Relaxed structures: Cu7Sn

In Cu7Sn, one Sn atom in 4 was replaced by Sb or Bi. All runs used one cell of 32 atoms, in which the atoms and the lattice relaxed.

Sb substituting for Sn in Cu7Sn (Fm-3m), 1 in 4, relaxed in r2SCAN:
{"group": "Pm-3m", "cell": {"a": 7.424}, "sites": [["Cu", "1a", 0, 0, 0], ["Cu", "3c", 0, 0.5, 0.5], ["Cu", "12i", 0, 0.2502, 0.2502], ["Cu", "12j", 0.2496, 0.2496, 0.5], ["Sb", "1b", 0.5, 0.5, 0.5], ["Sn", "3d", 0, 0, 0.5]]}

Sb substituting for Sn in Cu7Sn (Fm-3m), 1 in 4, relaxed in PBEsol:
{"group": "Pm-3m", "cell": {"a": 7.39}, "sites": [["Cu", "1a", 0, 0, 0], ["Cu", "3c", 0, 0.5, 0.5], ["Cu", "12i", 0, 0.2502, 0.2502], ["Cu", "12j", 0.2497, 0.2497, 0.5], ["Sb", "1b", 0.5, 0.5, 0.5], ["Sn", "3d", 0, 0, 0.5]]}

Bi substituting for Sn in Cu7Sn (Fm-3m), 1 in 4, relaxed in r2SCAN:
{"group": "Pm-3m", "cell": {"a": 7.455}, "sites": [["Bi", "1b", 0.5, 0.5, 0.5], ["Cu", "1a", 0, 0, 0], ["Cu", "3c", 0, 0.5, 0.5], ["Cu", "12i", 0, 0.2496, 0.2496], ["Cu", "12j", 0.2459, 0.2459, 0.5], ["Sn", "3d", 0, 0, 0.5]]}

Bi substituting for Sn in Cu7Sn (Fm-3m), 1 in 4, relaxed in PBEsol:
{"group": "Pm-3m", "cell": {"a": 7.421}, "sites": [["Bi", "1b", 0.5, 0.5, 0.5], ["Cu", "1a", 0, 0, 0], ["Cu", "3c", 0, 0.5, 0.5], ["Cu", "12i", 0, 0.2495, 0.2495], ["Cu", "12j", 0.2461, 0.2461, 0.5], ["Sn", "3d", 0, 0, 0.5]]}
